Relaxed crystal structures

MgHgSiS4 (I-4), relaxed in r2SCAN:
{"group": "I-4", "cell": {"a": 5.9, "c": 9.734}, "sites": [["Hg", "2a", 0, 0, 0], ["Mg", "2b", 0, 0, 0.5], ["Si", "2c", 0, 0.5, 0.25], ["S", "8g", 0.2291, 0.2865, 0.1417]]}

MgHgSiS4 (I-4), relaxed in r2SCAN:
{"group": "I-4", "cell": {"a": 5.388, "c": 11.009}, "sites": [["Hg", "2a", 0, 0, 0], ["Mg", "2d", 0, 0.5, 0.75], ["Si", "2c", 0, 0.5, 0.25], ["S", "8g", 0.2473, 0.3023, 0.1331]]}

SrHgSiS4 (I-4), relaxed in r2SCAN:
{"group": "I-4", "cell": {"a": 6.619, "c": 7.701}, "sites": [["Hg", "2a", 0, 0, 0], ["Sr", "2d", 0, 0.5, 0.75], ["Si", "2c", 0, 0.5, 0.25], ["S", "8g", 0.1961, 0.3213, 0.0938]]}

Rb2HgSiS4 (I-42m), relaxed in r2SCAN:
{"group": "I-42m", "cell": {"a": 7.998, "c": 6.677}, "sites": [["Hg", "2a", 0, 0, 0], ["Si", "2b", 0, 0, 0.5], ["Rb", "4c", 0, 0.5, 0], ["S", "8i", 0.1493, 0.1493, 0.2995]]}
